Relaxed structures: Fm-3m Pt(110) on R-3m RbLaO2(10-14)

8 cells of Pt(110) on 3 of RbLaO2(10-14), with [001] along [20-2-1]; the film is strained by +0.3% and −1.1% in the plane and +0.9% along its normal. The learned potential PET-MAD placed the film on the substrate, for up to three pairs of terminations. DFT then relaxed up to 6 Å on each side of the interface, with the rest of the substrate held and the rest of the film rigid, and the same atoms of each slab alone.

The interface (La21O42Pt72Rb21), relaxed in r2SCAN+rVV10:
156
Lattice="0 7.7844 0 -11.1671 0 0 0 0 43.2" pbc="T T F"
Rb -11.164 4.903 6.821
Rb -7.441 4.903 6.821
Rb -3.719 4.903 6.821
O -9.307 7.276 7.023
O -5.585 7.276 7.023
O -1.862 7.276 7.023
La -7.446 0.943 7.138
La -3.724 0.943 7.138
La -0.002 0.943 7.138
O -9.306 2.611 7.321
O -5.584 2.611 7.321
O -1.861 2.611 7.321
O -11.164 1.218 9.463
O -7.442 1.218 9.463
O -3.72 1.218 9.463
La -9.309 2.841 9.689
La -5.586 2.841 9.689
La -1.864 2.841 9.689
Rb -9.303 6.656 9.757
Rb -5.58 6.656 9.757
Rb -1.858 6.656 9.757
O -7.444 4.396 9.968
O -3.722 4.396 9.968
O 0 4.396 9.968
O -9.306 2.97 12.18
O -5.583 2.97 12.18
O -1.861 2.97 12.18
Rb -7.445 0.664 12.418
Rb -3.722 0.664 12.418
Rb 0 0.664 12.418
La -7.445 4.557 12.418
La -3.722 4.557 12.418
La 0 4.557 12.418
O -9.306 6.144 12.656
O -5.583 6.144 12.656
O -1.861 6.144 12.656
O -7.445 4.75 14.868
O -3.722 4.75 14.868
O 0 4.75 14.868
Rb -9.306 2.445 15.106
Rb -5.583 2.445 15.106
Rb -1.861 2.445 15.106
La -9.306 6.337 15.106
La -5.583 6.337 15.106
La -1.861 6.337 15.106
O -7.445 0.139 15.344
O -3.722 0.139 15.344
O 0 0.139 15.344
O -9.306 6.53 17.556
O -5.583 6.53 17.556
O -1.861 6.53 17.556
La -7.445 0.332 17.794
La -3.722 0.332 17.794
La 0 0.332 17.794
Rb -7.445 4.224 17.794
Rb -3.722 4.224 17.794
Rb 0 4.224 17.794
O -9.306 1.919 18.032
O -5.583 1.919 18.032
O -1.861 1.919 18.032
O -7.442 0.533 20.206
O -3.706 0.536 20.228
O -0.004 0.53 20.203
La -9.302 2.078 20.47
La -5.572 2.138 20.465
La -1.855 2.086 20.509
Rb -9.295 5.957 20.463
Rb -5.59 5.999 20.541
Rb -1.861 5.973 20.51
O -7.495 3.671 20.746
O -11.158 3.647 20.756
O -3.655 3.704 20.85
O -5.573 2.358 22.774
O -9.335 2.156 23.014
Rb -11.115 7.692 23.017
O -1.753 2.205 23.063
Rb -7.478 7.733 23.054
Rb -3.747 7.733 23.143
La -7.46 3.783 23.216
La -11.127 3.856 23.202
O -9.297 5.452 23.197
La -3.745 3.829 23.301
O -1.751 5.441 23.276
O -5.772 5.445 23.352
Pt -9.425 1.914 25.207
Pt -1.22 1.909 25.221
Pt -9.412 5.742 25.267
Pt -1.207 5.757 25.308
Pt -6.495 5.754 25.369
Pt -6.619 1.883 25.49
Pt -3.89 1.886 25.591
Pt -3.853 5.789 25.628
Pt -10.86 7.726 26.484
Pt -10.86 3.82 26.553
Pt -8.034 3.834 26.628
Pt -8.039 7.698 26.571
Pt -2.464 7.741 26.72
Pt -5.255 3.813 26.783
Pt -2.478 3.818 26.754
Pt -5.263 7.738 26.772
Pt -9.45 1.867 27.924
Pt -9.457 5.777 27.938
Pt -1.027 1.881 27.966
Pt -1.035 5.778 27.994
Pt -6.68 5.773 28.054
Pt -6.697 1.878 28.171
Pt -3.86 1.885 28.255
Pt -3.851 5.775 28.259
Pt -10.823 3.825 29.438
Pt -10.823 7.721 29.419
Pt -8.094 3.845 29.472
Pt -5.289 3.84 29.539
Pt -2.406 3.824 29.515
Pt -8.097 7.7 29.456
Pt -5.289 7.708 29.531
Pt -2.402 7.728 29.499
Pt -9.446 1.883 30.887
Pt -6.654 1.883 30.887
Pt -3.862 1.883 30.887
Pt -1.071 1.883 30.887
Pt -9.446 5.775 30.887
Pt -6.654 5.775 30.887
Pt -3.862 5.775 30.887
Pt -1.071 5.775 30.887
Pt -10.84 3.829 32.26
Pt -8.048 3.829 32.26
Pt -5.256 3.829 32.26
Pt -2.465 3.829 32.26
Pt -10.84 7.721 32.26
Pt -8.048 7.721 32.26
Pt -5.256 7.721 32.26
Pt -2.465 7.721 32.26
Pt -9.443 1.884 33.659
Pt -6.651 1.884 33.659
Pt -3.859 1.884 33.659
Pt -1.067 1.884 33.659
Pt -9.443 5.776 33.659
Pt -6.651 5.776 33.659
Pt -3.859 5.776 33.659
Pt -1.067 5.776 33.659
Pt -10.835 3.83 35.155
Pt -8.044 3.83 35.155
Pt -5.252 3.83 35.155
Pt -2.46 3.83 35.155
Pt -10.835 7.722 35.155
Pt -8.044 7.722 35.155
Pt -5.252 7.722 35.155
Pt -2.46 7.722 35.155
Pt -9.436 1.884 36.356
Pt -6.644 1.884 36.356
Pt -3.853 1.884 36.356
Pt -1.061 1.884 36.356
Pt -9.436 5.776 36.356
Pt -6.644 5.776 36.356
Pt -3.853 5.776 36.356
Pt -1.061 5.776 36.356

The strained slab of Fm-3m Pt(110) alone (Pt72), relaxed in r2SCAN+rVV10:
72
Lattice="0 7.7844 0 -11.1671 0 0 0 0 24" pbc="T T F"
Pt -9.422 1.881 6.563
Pt -6.63 1.881 6.563
Pt -3.838 1.881 6.563
Pt -1.047 1.881 6.563
Pt -9.422 5.773 6.563
Pt -6.63 5.773 6.563
Pt -3.838 5.773 6.563
Pt -1.047 5.773 6.563
Pt -10.819 3.826 7.763
Pt -8.028 3.826 7.763
Pt -5.236 3.826 7.763
Pt -2.444 3.826 7.763
Pt -10.819 7.719 7.763
Pt -8.028 7.719 7.763
Pt -5.236 7.719 7.763
Pt -2.444 7.719 7.763
Pt -9.427 1.88 9.253
Pt -6.635 1.88 9.253
Pt -3.843 1.88 9.253
Pt -1.052 1.88 9.253
Pt -9.427 5.772 9.253
Pt -6.635 5.772 9.253
Pt -3.843 5.772 9.253
Pt -1.052 5.772 9.253
Pt -10.824 3.826 10.615
Pt -8.032 3.826 10.615
Pt -5.24 3.826 10.615
Pt -2.448 3.826 10.615
Pt -10.824 7.718 10.615
Pt -8.032 7.718 10.615
Pt -5.24 7.718 10.615
Pt -2.448 7.718 10.615
Pt -9.428 1.88 12.009
Pt -6.636 1.88 12.009
Pt -3.844 1.88 12.009
Pt -1.053 1.88 12.009
Pt -9.428 5.772 12.009
Pt -6.636 5.772 12.009
Pt -3.844 5.772 12.009
Pt -1.053 5.772 12.009
Pt -10.822 3.826 13.382
Pt -8.03 3.826 13.382
Pt -5.239 3.826 13.382
Pt -2.447 3.826 13.382
Pt -10.822 7.718 13.382
Pt -8.03 7.718 13.382
Pt -5.239 7.718 13.382
Pt -2.447 7.718 13.382
Pt -9.425 1.881 14.781
Pt -6.633 1.881 14.781
Pt -3.841 1.881 14.781
Pt -1.049 1.881 14.781
Pt -9.425 5.774 14.781
Pt -6.633 5.774 14.781
Pt -3.841 5.774 14.781
Pt -1.049 5.774 14.781
Pt -10.818 3.827 16.277
Pt -8.026 3.827 16.277
Pt -5.234 3.827 16.277
Pt -2.442 3.827 16.277
Pt -10.818 7.719 16.277
Pt -8.026 7.719 16.277
Pt -5.234 7.719 16.277
Pt -2.442 7.719 16.277
Pt -9.418 1.881 17.478
Pt -6.627 1.881 17.478
Pt -3.835 1.881 17.478
Pt -1.043 1.881 17.478
Pt -9.418 5.773 17.478
Pt -6.627 5.773 17.478
Pt -3.835 5.773 17.478
Pt -1.043 5.773 17.478
